Relaxed surfaces of SrH2Te2O8 (P21/c)

Miller indices refer to the conventional cell with roughly a = 5.0 Å, b = 15.0 Å, c = 8.4 Å, beta = 91.5°. A slab's termination, or an adsorbate's site, needn't be the most stable one. Unless it was free, the lattice is the bulk crystal's, which may come from another functional.

A (021) slab (32 H, 128 O, 16 Sr and 32 Te atoms), relaxed in r2SCAN:
208
Lattice="10.0671 0 0 -0.4413 22.5363 0 0 0 26.1723" pbc="T T F"
O 4.64 8.252 7.878
O 9.672 8.252 7.878
O 4.514 2.937 8.036
O 9.548 2.937 8.036
H 2.445 17.683 8.24
H 7.476 17.686 8.239
Sr 1.009 4.799 8.256
Sr 6.043 4.799 8.256
O 3.38 5.817 8.402
O 8.414 5.818 8.402
O 3.172 0.567 8.645
O 8.205 0.568 8.645
Sr 0.76 10.307 8.572
Sr 5.794 10.308 8.573
O 3.141 11.149 8.791
O 8.175 11.148 8.792
H 3.284 22.316 8.798
H 8.316 22.316 8.799
O 0.201 12.825 8.991
O 5.234 12.825 8.991
O 2.678 13.976 9.042
O 7.712 13.975 9.042
O 0.344 15.493 8.965
O 5.378 15.493 8.965
O 2.614 17.163 9.038
O 7.647 17.164 9.036
H 0.82 16.329 9.119
H 5.86 16.327 9.116
Te 3.893 7.349 9.284
Te 8.927 7.35 9.284
O 0.026 21.246 9.267
O 5.059 21.246 9.267
O 2.232 8.391 9.355
O 7.265 8.392 9.355
O -0.112 18.631 9.421
O 4.921 18.632 9.422
Te 3.891 2.107 9.522
Te 8.924 2.107 9.523
O 2.387 19.833 9.457
O 7.421 19.833 9.456
H 0.347 22.146 9.504
H 5.381 22.147 9.504
O 2.22 3.112 9.58
O 7.253 3.113 9.581
O 0.473 6.407 10.015
O 5.507 6.407 10.015
Te 3.565 12.508 9.953
Te 8.599 12.508 9.953
O 0.443 1.14 10.136
O 5.477 1.14 10.136
Te 1.099 14.214 10.14
Te 6.133 14.214 10.139
Te 3.285 18.363 10.38
Te 8.318 18.362 10.38
O 4.811 8.72 10.51
O 9.845 8.72 10.51
Te 0.778 20.033 10.529
Te 5.812 20.033 10.529
O 4.772 3.451 10.738
O 9.806 3.451 10.739
O 3.027 6.734 11.031
O 8.06 6.735 11.032
H 4.046 10.327 11.006
H 9.081 10.328 11.006
O 1.956 12.61 11.035
O 6.989 12.609 11.035
Te 1.408 7.806 11.07
Te 6.441 7.806 11.071
O 4.486 13.811 11.123
O 9.519 13.812 11.123
O 3.011 1.434 11.226
O 8.045 1.435 11.226
O 4.393 11.226 11.174
O 9.427 11.226 11.175
Te 1.37 2.467 11.272
Te 6.403 2.467 11.273
H 3.168 16.164 11.345
H 8.201 16.164 11.344
O 1.722 15.371 11.425
O 6.756 15.37 11.425
O 3.88 16.877 11.407
O 8.913 16.877 11.405
O 1.672 18.476 11.456
O 6.706 18.475 11.455
O 4.169 19.648 11.574
O 9.202 19.648 11.573
O 1.287 21.272 11.76
O 6.321 21.272 11.76
O 2.011 9.305 11.96
O 7.044 9.305 11.961
O 1.847 3.876 12.315
O 6.878 3.876 12.317
O 0.762 6.893 12.627
O 5.795 6.893 12.627
H 4.143 14.365 12.57
H 9.174 14.364 12.57
O 0.633 1.42 12.695
O 5.667 1.419 12.695
Sr 3.968 5.036 12.842
Sr 9 5.037 12.841
H 3.368 9.247 12.807
H 8.401 9.248 12.808
Sr 3.55 21.99 12.806
Sr 8.585 21.99 12.806
H 1.481 7.012 13.329
H 6.513 7.012 13.33
Sr 0.883 11.223 13.292
Sr 5.913 11.224 13.293
Sr 0.855 16.806 13.328
Sr 5.889 16.806 13.328
O 4.216 14.84 13.441
O 9.246 14.84 13.44
O 4.086 9.366 13.51
O 9.119 9.367 13.511
H 0.706 1.895 13.566
H 5.74 1.894 13.566
O 3.004 12.383 13.82
O 8.032 12.385 13.821
O 2.837 6.954 14.177
O 7.87 6.954 14.178
O 3.118 17.523 14.375
O 8.153 17.524 14.375
O 0.238 19.148 14.562
O 5.271 19.147 14.561
O 3.126 0.888 14.711
O 8.16 0.888 14.711
O 2.734 20.32 14.679
O 7.768 20.32 14.679
O 0.526 21.919 14.73
O 5.56 21.918 14.729
H 1.68 0.096 14.791
H 6.713 0.095 14.79
Te 3.478 13.792 14.864
Te 8.51 13.794 14.864
O 1.836 14.824 14.909
O 6.869 14.827 14.912
O 0.362 2.446 15.014
O 5.396 2.447 15.014
O 0.454 5.032 14.963
O 5.488 5.033 14.964
O 2.893 3.649 15.102
O 7.926 3.649 15.102
H 0.805 5.929 15.127
H 5.84 5.93 15.128
Te 3.439 8.454 15.066
Te 8.473 8.454 15.066
O 1.821 9.525 15.105
O 6.854 9.527 15.106
O 0.074 12.809 15.397
O 5.109 12.809 15.399
O 0.036 7.54 15.626
O 5.07 7.54 15.626
Te 3.628 18.763 15.606
Te 8.662 18.763 15.606
Te 1.122 20.433 15.755
Te 6.155 20.433 15.755
Te 3.749 2.045 15.997
Te 8.782 2.044 15.997
O 4.404 15.12 16.001
O 9.438 15.121 15.999
O 4.373 9.853 16.122
O 9.407 9.852 16.123
Te 1.283 3.75 16.183
Te 6.317 3.75 16.183
O 2.627 13.147 16.555
O 7.661 13.149 16.556
Te 0.957 14.153 16.612
Te 5.99 14.154 16.615
H 4.059 16.649 16.631
H 9.093 16.65 16.631
O 2.019 18.963 16.679
O 7.053 18.963 16.678
O 4.518 20.164 16.713
O 9.552 20.164 16.714
O 2.616 7.868 16.782
O 7.649 7.869 16.782
Te 0.954 8.91 16.853
Te 5.987 8.911 16.853
O 4.381 17.55 16.868
O 9.414 17.55 16.868
H 3.585 22.466 17.017
H 8.619 22.465 17.017
O 2.17 2.283 17.095
O 7.203 2.282 17.095
O 4.648 3.433 17.146
O 9.681 3.433 17.146
O 1.793 21.631 17.099
O 6.826 21.631 17.098
O 4.505 0.766 17.172
O 9.537 0.765 17.172
O 1.707 5.11 17.345
O 6.741 5.109 17.345
H 1.121 16.48 17.337
H 6.158 16.482 17.336
O 1.676 15.693 17.489
O 6.708 15.693 17.493
Sr 4.089 5.951 17.56
Sr 9.122 5.951 17.56
O 1.468 10.441 17.735
O 6.5 10.442 17.736
Sr 3.838 11.462 17.88
Sr 8.872 11.462 17.879
H 1.966 21.108 17.895
H 6.996 21.109 17.895
O 0.333 13.324 18.099
O 5.367 13.323 18.101
O 0.209 8.006 18.259
O 5.241 8.007 18.258

A (010) slab (8 H, 32 O, 4 Sr and 8 Te atoms), relaxed in r2SCAN:
52
Lattice="5.0335 0 0 -0.2207 8.4278 0 0 0 31.7077" pbc="T T F"
H 0.821 3.929 7.544
O 0.253 3.28 7.979
O 2.597 2.151 9.03
O 0.115 1.224 9.714
Te 1.007 2.998 9.734
O 1.538 4.761 9.872
Sr 3.742 5.852 10.46
O 2.719 8.201 10.542
Te 3.501 1.524 10.66
O 4.392 3.358 10.733
H 1.281 7.719 11.195
O 1.909 2.403 11.43
O 0.605 7.133 11.668
O 4.199 1.319 12.462
O 2.859 6.007 12.763
H 3.549 0.735 12.934
O 0.356 5.108 13.416
Te 1.258 6.894 13.465
O 2.075 0.18 13.655
Sr 1.084 2.487 13.886
O 3.292 3.68 14.336
O 4.626 7.217 14.427
Te 3.744 5.432 14.457
H 4.522 0.187 15.143
O 2.122 6.264 15.139
O 4.611 1.112 15.493
O 4.501 5.326 16.215
O 2.233 2.05 16.569
H 4.412 4.4 16.565
Te 3.854 1.218 17.251
O 4.737 3.003 17.281
O 3.182 7.893 17.372
Sr 0.973 6.701 17.822
O 1.965 4.394 18.053
Te 1.368 2.68 18.243
O 0.467 0.894 18.292
H 3.439 4.949 18.774
O 2.969 1.793 18.944
O 4.089 5.533 19.246
O 0.716 2.92 20.04
O 1.799 6.617 20.278
H 1.391 3.505 20.512
Te 3.391 5.738 21.048
O 4.282 7.572 20.975
Sr 3.852 1.639 21.247
O 2.829 3.987 21.166
O 1.649 0.548 21.836
O 0.004 5.438 21.994
Te 0.897 7.212 21.974
O 2.487 6.365 22.678
O 0.143 7.494 23.729
H 0.711 8.143 24.163

A (10-2) slab (32 H, 128 O, 16 Sr and 32 Te atoms), relaxed in r2SCAN:
208
Lattice="12.9607 0 0 0 14.959 0 0 0 28.3668" pbc="T T F"
O 0.38 9.471 7.102
O 6.86 12.967 7.102
O 3.001 8.809 7.902
O 9.482 13.63 7.902
O 0.897 0.67 8.032
O 7.378 6.809 8.032
H 10.987 10.506 8.035
H 4.506 11.933 8.035
O 5.679 9.739 8.449
O 12.16 12.7 8.449
O 3.023 2.392 8.528
O 9.503 5.087 8.528
O 10.158 10.793 8.46
O 3.677 11.646 8.46
Te 1.095 8.867 8.617
Te 7.575 13.571 8.617
O 7.658 3.485 8.902
O 1.178 3.994 8.902
O 7.907 0.482 8.961
O 5.68 1.751 9.033
O 12.16 5.729 9.033
O 1.427 6.998 8.961
Sr 8.007 9.094 8.983
Sr 1.527 13.344 8.983
H 6.992 0.916 9.091
Te 1.118 2.078 9.145
H 6.77 3.054 9.073
H 0.29 4.425 9.073
Te 7.598 5.401 9.145
H 0.512 6.564 9.091
O 10.273 7.801 9.153
H 11.174 8.263 9.22
Te 4.014 9.842 9.152
Te 10.494 12.596 9.152
H 4.694 14.176 9.22
O 3.793 14.638 9.153
O 12.578 8.919 9.744
O 6.097 13.52 9.744
Te 4.067 1.467 9.824
Te 10.547 6.013 9.824
O 2.091 10.076 9.799
O 8.571 12.362 9.799
Sr 10.018 1.929 9.9
Sr 3.538 5.551 9.9
O 12.481 2.155 10.028
O 6.001 5.325 10.028
O 4.116 8.13 10.268
O 10.597 14.308 10.268
O 2.137 1.351 10.62
O 8.617 6.128 10.62
O 4.17 3.115 10.943
O 10.65 4.364 10.943
O 4.541 10.518 10.932
O 11.021 11.92 10.932
O 6.671 8.774 11.182
H 1.432 10.602 11.186
H 7.912 11.836 11.186
O 0.19 13.664 11.182
O 9.189 9.593 11.437
O 2.708 12.845 11.437
O 4.631 0.714 11.551
O 11.111 6.766 11.551
O 6.773 2.417 11.814
O 0.293 5.062 11.814
Te 4.813 8.835 11.938
O 0.8 10.891 11.897
O 7.281 11.547 11.897
Te 11.294 13.603 11.938
Sr 11.714 9.322 12.043
Sr 5.234 13.117 12.043
O 9.357 1.595 12.203
O 2.877 5.884 12.203
O 0.954 7.854 12.432
H 1.842 8.324 12.419
H 8.323 14.114 12.419
O 7.434 14.584 12.432
Te 7.718 9.778 12.505
Te 1.238 12.661 12.505
O 11.717 0.412 12.599
Te 4.939 2.38 12.587
Te 11.419 5.099 12.587
O 5.237 7.067 12.599
H 10.846 0.877 12.71
H 4.365 6.603 12.71
O 3.265 8.998 12.906
O 9.746 13.44 12.906
Te 7.78 1.39 13.115
Sr 1.036 1.885 13.11
Sr 7.516 5.594 13.11
Te 1.299 6.089 13.115
O 11.897 3.329 13.162
O 5.416 4.151 13.162
O 5.882 9.812 13.26
O 12.362 12.626 13.26
O 8.007 8.114 13.57
O 1.527 14.324 13.57
O 3.468 2.26 13.65
O 9.948 5.219 13.65
H 11.234 2.992 13.822
H 4.753 4.488 13.822
O 5.959 1.342 13.913
O 12.439 6.138 13.913
O 8.047 3.034 14.206
O 1.567 4.445 14.206
O 8.417 10.514 14.161
O 1.937 11.925 14.161
O 10.505 8.821 14.453
H 5.23 10.471 14.545
H 11.711 11.967 14.545
O 4.025 13.617 14.453
O 0.036 9.74 14.716
O 6.516 12.698 14.716
O 8.457 0.635 14.797
O 1.976 6.845 14.797
O 10.582 2.333 15.107
O 4.102 5.147 15.107
O 4.567 10.808 15.205
O 11.047 11.63 15.205
Te 8.684 8.87 15.252
Sr 2.468 9.365 15.257
Sr 8.948 13.074 15.257
Te 2.204 13.569 15.252
O 0.238 1.519 15.461
O 6.718 5.961 15.461
H 5.618 8.356 15.657
H 12.098 14.082 15.657
O 4.747 7.892 15.768
Te 11.525 9.86 15.779
Te 5.045 12.579 15.779
O 11.227 14.547 15.768
O 2.55 0.375 15.935
H 1.661 0.845 15.947
Te 8.746 2.298 15.861
Te 2.265 5.181 15.861
H 8.141 6.635 15.947
O 9.03 7.105 15.935
O 7.107 9.075 16.163
O 0.626 13.364 16.163
Sr 4.75 1.842 16.324
Sr 11.23 5.637 16.324
Te 11.651 1.356 16.429
Te 5.17 6.124 16.429
O 2.703 3.412 16.469
O 9.183 4.068 16.469
O 9.691 9.896 16.552
O 3.21 12.542 16.552
O 11.833 8.193 16.816
O 5.353 14.245 16.816
O 7.275 2.114 16.929
O 0.795 5.366 16.929
O 9.793 1.295 17.184
H 2.071 3.123 17.181
H 8.551 4.357 17.181
O 3.313 6.185 17.184
O 11.923 3.039 17.435
O 5.443 4.441 17.435
O 12.294 10.595 17.424
O 5.814 11.844 17.424
O 1.366 8.831 17.747
O 7.847 13.608 17.747
O 12.348 0.651 18.099
O 5.867 6.829 18.099
O 3.983 9.634 18.339
O 10.463 12.804 18.339
Te 12.397 8.946 18.542
Sr 6.446 9.408 18.467
Sr 12.926 13.03 18.467
Te 5.917 13.492 18.542
O 3.886 1.439 18.623
O 1.412 2.597 18.568
O 7.893 4.883 18.568
O 10.367 6.04 18.623
H 5.29 0.783 19.147
H 11.77 6.696 19.147
O 6.19 0.321 19.214
Te 12.45 2.362 19.214
Te 5.97 5.117 19.214
O 12.671 7.158 19.214
Te 2.385 9.558 19.222
Te 8.866 12.881 19.222
H 9.472 8.395 19.276
O 10.784 9.23 19.333
H 9.694 10.534 19.293
H 3.214 11.905 19.293
O 4.304 13.208 19.333
H 2.991 14.043 19.276
Sr 8.456 1.615 19.384
Sr 1.976 5.865 19.384
O 8.557 7.961 19.406
O 2.076 14.477 19.406
O 8.806 10.965 19.465
O 2.326 11.474 19.465
Te 2.409 1.388 19.75
Te 8.889 6.092 19.75
O 0.48 9.872 19.839
O 6.961 12.567 19.839
O 10.785 2.259 19.917
O 6.306 3.313 19.907
O 12.786 4.166 19.907
O 4.304 5.22 19.917
H 5.477 3.026 20.332
H 11.958 4.453 20.332
O 2.606 8.15 20.335
O 9.086 14.289 20.335
O 0.502 1.329 20.465
O 6.982 6.15 20.465
O 3.123 1.992 21.265
O 9.604 5.488 21.265

A (121) slab (24 H, 96 O, 12 Sr and 24 Te atoms), relaxed in r2SCAN with the first 60 atoms held:
156
Lattice="9.9315 0 0 -4.6056 17.2265 0 0 0 27.2448" pbc="T T F"
O 1.13 1.732 11.546
O 4.864 12.298 11.635
O 2.663 13.402 11.732
H 1.298 14.283 11.73
H -0.578 7.18 11.806
O -1.942 8.061 11.804
O 5.787 9.165 11.901
O 4.196 2.505 11.989
H 1.28 0.895 12.077
O 0.149 6.587 12.126
O 5.836 0.378 12.206
O 1.692 4.503 12.232
H 0.412 9.317 12.412
Sr -2.482 12.425 12.602
Sr 3.815 16.707 12.588
O 2.735 10.871 12.743
Te 0.542 3.043 12.823
O 0.003 11.932 12.76
Te 0.071 16.127 12.781
O 5.845 6.639 12.888
H 3.056 4.949 12.992
O 3.036 7.526 12.952
O -3.632 16.821 13.093
O 8.888 1.97 13.247
Te 3.705 12.553 13.199
O -1.49 15.053 13.238
O 6.67 3.786 13.275
Te 6.839 8.293 13.362
O 0.562 9.285 13.402
O 4.206 14.37 13.58
O 3.783 4.975 13.665
O -2.504 10.06 13.843
Te 1.15 11.051 13.882
O 3.706 0.148 13.998
O -0.453 4.292 14.007
Te 4.284 6.792 14.046
O 1.319 15.559 13.969
O 1.689 2.524 14.152
O 4.953 11.818 14.293
H 4.933 14.395 14.253
O 2.144 12.706 14.357
Te -2.484 16.302 14.421
Te 7.918 3.218 14.464
O -1.945 7.413 14.485
O 5.254 8.474 14.501
Sr 0.539 6.92 14.643
Sr 4.174 2.638 14.657
H -2.354 10.028 14.833
O 6.759 1.74 15.039
O -3.635 14.841 15.013
O -2.091 12.758 15.118
H 1.383 1.223 15.168
O 2.201 10.179 15.344
O 3.793 16.84 15.255
O 0 11.284 15.441
H -1.365 12.165 15.439
H 6.691 5.061 15.515
O 5.326 5.943 15.513
O 3.125 7.047 15.61
O 1.533 0.386 15.699
O 3.83 3.922 7.944
O -0.143 11.053 7.987
O -2.456 14.725 8.04
O 3.252 16.532 8.014
O 8.288 2.015 8.089
H 3.801 3.041 8.416
H 2.986 15.674 8.436
O 4.075 6.677 8.477
H 2.52 11.564 8.981
O 5.348 13.121 8.962
Te 7.407 0.814 9.115
O -1.526 8.818 9.11
O 2.556 14.047 9.089
Sr -0.046 14.184 9.069
Sr 0.794 1.759 9.166
Te 3.37 5.219 9.263
H 5.646 7.057 9.258
O 3.51 1.698 9.404
O 5.467 9.537 9.352
O 1.097 17.144 9.437
O 1.658 4.194 9.461
Te -3.488 14.659 9.53
Te -0.443 10.398 9.632
O -0.782 5.788 9.689
O 3.196 11.434 9.665
O 6.388 7.048 9.915
O -3.265 16.577 9.889
O 6.313 2.231 10.108
Te 3.803 13.21 10.153
O 2.161 6.455 10.286
Te 6.878 8.9 10.28
O 0.133 12.135 10.321
H -2.431 16.652 10.421
O 8.601 0.561 10.452
O 4.44 4.682 10.639
O 0.796 9.462 10.599
O 4.789 14.902 10.586
Te 4.739 1.204 10.675
Te 0.624 5.358 10.731
O -2.063 10.637 10.711
O -2.294 13.958 10.695
Sr 3.305 9.007 10.844
Sr 6.954 4.824 11
O -0.463 3.765 11.292
H 0.233 12.08 11.331
O -0.984 16.948 11.282
O 0.568 14.871 11.409
H 4.134 3.383 11.499
H 3.855 15.962 15.746
O 7.421 4.473 15.836
H 7.756 7.265 15.914
O 8.973 2.397 15.963
O -1.48 15.579 15.953
Sr 1.035 14.52 16.244
Sr 4.684 10.338 16.401
O 0.351 5.386 16.55
O 0.12 8.708 16.534
Te -2.566 13.986 16.513
Te 7.856 0.914 16.57
O 7.193 9.883 16.645
O 3.549 14.663 16.606
O 3.2 4.442 16.659
O 3.993 1.557 16.793
H 0.489 2.692 16.824
O 7.856 7.21 16.924
Te 1.111 10.445 16.965
O 5.828 12.889 16.959
Te 4.185 6.135 17.092
O 1.676 17.114 17.137
O 1.601 12.296 17.33
O 1.323 2.768 17.356
O 4.793 7.91 17.58
Te -1.5 8.947 17.613
O -1.161 13.556 17.556
Te 1.545 4.686 17.714
O 9.084 0.421 17.841
O 6.892 2.2 17.807
O -3.601 15.151 17.784
O 2.522 9.808 17.892
H 2.342 12.288 17.987
Te 4.619 14.126 17.981
Sr 1.869 0.36 18.079
Te 5.187 1.305 18.13
O -0.417 10.527 18.135
Sr 8.035 5.161 18.175
O 5.433 5.298 18.156
O 2.641 6.223 18.283
H 5.469 7.78 18.264
H 5.002 3.671 18.809
O 3.913 12.668 18.767
H 4.188 16.304 18.829
O 4.307 0.103 19.156
O 4.737 2.813 19.231
O 0.513 4.62 19.205
O -1.8 8.292 19.258
O 4.159 15.422 19.3

A (130) slab (24 H, 96 O, 12 Sr and 24 Te atoms), relaxed in r2SCAN with the first 62 atoms held:
156
Lattice="8.4307 0 0 0.3952 21.2519 0 0 0 26.2284" pbc="T T F"
O 1.454 4.439 11.113
O 2.642 20.793 11.119
H 3.862 15.594 11.242
O 2.103 13.396 11.288
O 5.843 17.479 11.334
O 3.246 10.922 11.352
H 5.228 12.806 11.445
O 6.987 15.004 11.398
O 7.24 2.709 11.573
O 6.447 7.607 11.568
H 7.813 1.901 11.722
O 3.831 6.267 11.766
Te 7.601 16.809 11.984
H 4.444 17.794 12.097
Te 5.573 5.978 12.187
O 8.323 0.415 12.313
O 2.508 1.739 12.31
O 5.801 12.651 12.251
O 0.911 16.386 12.269
O 3.528 18.134 12.262
O 5.197 4.105 12.639
O 2.232 8.651 12.621
Sr 6.922 10.252 12.604
O 1.113 11.122 12.572
O 4.372 14.989 12.723
O 7.743 18.582 12.714
Sr 6.383 20.761 12.72
Te 1.597 0.11 12.908
O 7.33 5.322 12.851
Te 6.076 14.391 13.022
H 8.66 18.744 13.055
H 0.298 6.082 13.173
Te 2.882 10.435 13.207
Te 6.966 3.464 13.32
O 1.628 19.504 13.378
Sr 2.575 4.065 13.509
O 1.214 6.244 13.514
O 4.586 9.837 13.506
Sr 2.036 14.574 13.625
O 6.726 16.175 13.607
O 3.761 20.721 13.589
O 7.844 13.704 13.656
O 6.055 1.835 13.919
O 0.239 3.159 13.915
O 5.43 6.692 13.967
O 8.046 8.44 13.96
O 3.157 12.175 13.977
Te 3.385 18.848 14.041
H 4.513 7.032 14.131
Te 1.357 8.017 14.244
H 0.749 1.673 14.507
O 5.127 18.559 14.462
O 1.322 0.865 14.655
O 2.511 17.219 14.66
O 1.971 9.822 14.83
H 3.73 12.02 14.784
O 3.115 7.347 14.894
O 6.855 11.43 14.94
O 5.711 13.905 14.876
H 5.096 9.232 14.987
O 6.315 4.033 15.11
O 7.504 20.387 15.115
O 6.183 10.626 7.498
O 5.941 0.214 7.699
O 6.873 18.709 7.879
O 7.353 6.173 8.03
H 8.003 5.439 8.135
H 4.339 0.281 8.45
O 0.087 3.784 8.641
O 2.568 5.186 8.569
O 3.691 9.455 8.618
O 1.579 14.85 8.63
Te 5.506 9.506 8.714
O 5.954 16.165 8.731
O 0.8 19.885 8.666
Te 7.509 20.454 8.655
O 3.408 0.211 8.787
H 4.365 19.402 8.974
O 5.327 7.549 9.059
O 2.281 12.226 9.083
Sr 7.031 13.938 9.123
O 7.39 8.843 9.242
O 4.349 18.453 9.203
Sr 6.196 2.915 9.383
Te 1.772 3.771 9.367
Te 6.196 17.815 9.421
O 4.616 13.556 9.606
Te 2.856 14.062 9.64
O 7.521 0.81 9.661
Te 7.093 6.996 9.73
H 0.334 9.619 9.659
H 0.059 0.951 9.757
O 1.455 1.845 9.776
O 3.575 2.991 9.815
Sr 2.711 7.516 9.896
O 1.235 9.763 10.058
O 8.019 17.313 10.137
Sr 2.025 18.061 10.185
O 6.592 19.689 10.163
O 0.372 6.679 10.347
O 6.195 5.36 10.402
O 5.578 10.37 10.433
O 8.158 12.066 10.414
Te 3.154 1.142 10.454
O 3.243 15.774 10.484
H 4.639 10.61 10.666
Te 1.464 11.561 10.675
O 4.894 0.99 10.978
H 0.905 5.281 10.96
O 3.668 2.584 15.25
H 8.052 19.545 15.269
Te 7.494 13.265 15.554
H 4.319 14.216 15.563
O 5.715 9.052 15.745
Te 5.408 2.432 15.774
O 0.8 12.76 15.814
O 3.38 14.456 15.795
O 2.763 19.466 15.827
O 8.586 18.147 15.882
Sr 6.933 6.765 16.044
O 2.366 5.137 16.065
O 0.939 7.513 16.091
O 7.723 15.063 16.171
Sr 6.246 17.31 16.332
O 4.987 0.583 16.414
O 7.108 1.73 16.452
H 0.073 2.624 16.472
Te 1.864 17.831 16.499
O 1.042 2.764 16.568
Te 6.102 10.764 16.588
O 4.342 11.27 16.623
H 8.624 15.207 16.569
Sr 2.366 0.66 16.845
Te 2.762 7.011 16.807
Te 7.186 21.055 16.862
O 4.609 6.373 17.026
O 1.568 15.983 16.986
Sr 1.927 10.888 17.106
O 6.677 12.6 17.145
O 3.63 17.277 17.17
H 4.592 5.424 17.254
O 5.154 3.363 17.441
O 3.004 8.661 17.497
Te 3.452 15.321 17.515
Te 1.449 4.372 17.573
O 8.158 4.941 17.563
O 7.378 9.976 17.598
O 5.267 15.371 17.61
O 0.44 21.042 17.587
O 6.39 19.64 17.659
H 4.223 3.293 17.779
H 0.954 19.388 18.093
O 1.605 18.653 18.198
O 2.085 6.117 18.35
O 2.621 3.36 18.53
O 2.774 14.2 18.73

A (12-1) slab (24 H, 96 O, 12 Sr and 24 Te atoms), relaxed in r2SCAN:
156
Lattice="9.7053 0 0 4.713 17.3261 0 0 0 26.7597" pbc="T T F"
O 11.16 12.5 6.856
H 8.669 14.593 7.712
O 11.867 9.498 7.776
O 0.519 1.568 8.016
Te 11.585 11.273 8.069
O 3.863 11.66 8.064
O 7.775 14.734 8.058
O 7.929 5.563 8.188
O 7.805 8.972 8.228
O 3.693 5.089 8.259
H 9.349 10.211 8.275
H 7.075 5.108 8.382
H 7.422 0.736 8.743
O 6.607 1.315 8.738
Sr 3.734 7.827 8.663
O 9.723 11.001 8.715
Sr 10.025 3.869 8.902
O 2.639 0.187 8.961
O 9.758 7.139 8.952
Te 7.748 7.342 8.982
Te 0.664 0.162 9.163
O 13.328 16.934 9.218
O 5.98 7.05 9.323
O 6.04 4.026 9.42
O 9.736 15.956 9.583
Te 4.06 4.005 9.668
O 5.913 15.672 9.678
Te 7.933 15.773 9.654
O 6.047 12.018 9.778
O 11.936 11.834 9.928
Te 4.249 11.943 9.905
H 4.771 14.343 9.903
O 2.378 3.447 10.129
O 4.153 9.887 10.14
O 3.935 13.847 10.078
Te 6.614 2.351 10.313
O 8.396 2.786 10.282
O 4.628 2.253 10.355
O 2.298 7.266 10.511
Sr 8.131 11.257 10.674
Te 10.206 7.355 10.811
O 7.904 14.183 10.849
O 0.717 1.067 10.852
H 9.587 1.602 10.882
O 8.179 7.367 10.873
Sr 11.827 15.644 10.856
O 10.026 5.388 11.014
O 10.08 9.252 10.964
O 4.341 5.147 11.149
H 10.945 9.553 11.388
H 10.99 12.156 11.395
O 6.671 0.807 11.521
O 7.758 16.615 11.503
H 3.504 5.204 11.707
H 3.545 7.496 11.675
O 6.199 9.819 11.947
O 4.171 11.715 11.881
O 10.145 12.302 11.881
O 4.421 7.846 11.98
O 6.419 3.223 12.127
Te 4.191 9.767 12.058
Sr 2.73 1.713 12.377
Sr 6.367 5.989 12.389
O 12.117 9.672 12.504
H 4.858 15.814 12.489
O 13.695 16.313 12.549
Te 7.806 15.037 12.619
O 9.811 15.123 12.607
O 10.468 3.299 12.734
O 2.456 5.237 12.821
O 10.183 7.158 12.758
H 9.614 2.799 12.878
O 6.025 14.686 12.856
Te 10.178 5.172 12.952
O 12.089 13.818 13.081
Te 6.567 1.682 13.317
O 8.544 1.779 13.289
O 8.48 10.104 13.322
O 8.434 5.016 13.438
Te 10.347 13.439 13.443
O 8.37 13.342 13.471
O 4.825 1.303 13.679
Te 6.736 9.948 13.808
O 1.184 0.434 13.904
O 4.754 9.884 13.939
H 7.301 12.321 13.882
O 6.731 7.963 14.001
O 6.446 11.822 14.026
Te 9.108 0.084 14.141
O 7.932 16.134 14.21
O 11.816 17.323 14.152
O 4.797 5.449 14.256
H 7.064 16.633 14.271
Sr 10.547 9.132 14.371
Sr 4.479 13.407 14.383
O 10.495 11.898 14.633
Te 3.018 5.354 14.702
O 10.715 5.301 14.813
O 2.788 7.275 14.78
O 6.769 2.819 14.878
O 3.038 3.406 14.879
H 3.664 7.625 15.085
H 3.705 9.917 15.053
O 10.244 14.313 15.239
O 13.869 15.832 15.256
H 5.925 2.965 15.365
H 5.969 5.567 15.371
O 2.868 9.973 15.611
O 6.888 9.732 15.746
O 6.835 5.869 15.795
O 9.011 0.937 15.91
Te 6.709 7.766 15.949
O 8.735 7.754 15.886
H 7.328 13.518 15.878
O 6.492 14.054 15.907
Sr 9.801 16.803 15.903
Sr 8.783 3.864 16.086
O 4.911 7.855 16.249
Te 10.301 12.77 16.447
O 12.286 12.868 16.405
O 8.519 12.335 16.478
O 3.056 5.233 16.62
O 4.831 11.673 16.63
O 3.275 1.274 16.682
O 4.979 3.286 16.832
H 2.438 0.778 16.857
Te 2.96 3.177 16.854
O 1.162 3.103 16.982
Te 3.149 11.116 17.092
Te 13.695 16.674 17.106
O 6.009 16.775 17.081
O 11.892 16.491 17.177
O 10.874 11.094 17.339
O 10.934 8.07 17.437
O 8.299 15.513 17.542
Te 6.545 14.959 17.596
Te 9.166 7.779 17.777
O 7.157 7.982 17.808
O 4.57 14.934 17.798
Sr 6.889 11.251 17.858
O 7.192 4.12 18.045
O 10.307 13.806 18.022
H 9.492 14.384 18.017
Sr 3.475 7.294 18.096
H 9.84 10.013 18.378
H 7.565 4.91 18.484
O 9.11 6.149 18.532
O 3.516 10.032 18.501
O 8.986 9.558 18.571
O 9.14 0.387 18.701
O 3.346 3.461 18.696
Te 5.329 3.848 18.691
O 6.69 13.553 18.744
H 8.245 0.528 19.048
O 5.047 5.623 18.984
O 5.754 2.621 19.903
